Relaxed structures from a DFT study of Rh2B (Pnma)

They can include metastable forms and reference structures, such as a clean host or a free molecule. Learned potentials proposed many of the starting structures, and made any amorphous part.

A crystal (Rh2B), relaxed in rev-vdW-DF2:
{"group": "Pnma", "cell": {"a": 5.326, "b": 3.827, "c": 6.774}, "sites": [["B", "4c", 0.2306, 0.75, 0.8983], ["Rh", "4c", 0.006, 0.75, 0.151], ["Rh", "4c", 0.1238, 0.75, 0.5964]]}
